Relaxed crystal structures

Bi4Se3 (R-3m), relaxed in HSE06+D3:
{"group": "R-3m", "cell": {"a": 4.213, "c": 39.214}, "sites": [["Se", "3a", 0, 0, 0], ["Bi", "6c", 0, 0, 0.1448], ["Bi", "6c", 0, 0, 0.287], ["Se", "6c", 0, 0, 0.4178]]}

Bi2Se3 (C2/m), relaxed in HSE06+D3:
{"group": "C2/m", "cell": {"a": 7.111, "b": 12.303, "c": 7.028, "beta": 110}, "sites": [["Bi", "2b", 0, 0.5, 0], ["Bi", "2c", 0, 0, 0.5], ["Bi", "4h", 0, 0.6634, 0.5], ["Se", "4i", 0.2466, 0, 0.2451], ["Se", "8j", 0.2473, 0.3331, 0.2436]]}

BiSe (R-3m), relaxed in HSE06+D3:
{"group": "R-3m", "cell": {"a": 3.768, "c": 25.503}, "sites": [["Bi", "6c", 0, 0, 0.388], ["Se", "6c", 0, 0, 0.1264]]}

BiSe (C2/m), relaxed in HSE06+D3:
{"group": "C2/m", "cell": {"a": 10.036, "b": 3.991, "c": 6.263, "beta": 90.62}, "sites": [["Bi", "4i", 0.9761, 0, 0.2356], ["Se", "4i", 0.6567, 0, 0.2815]]}
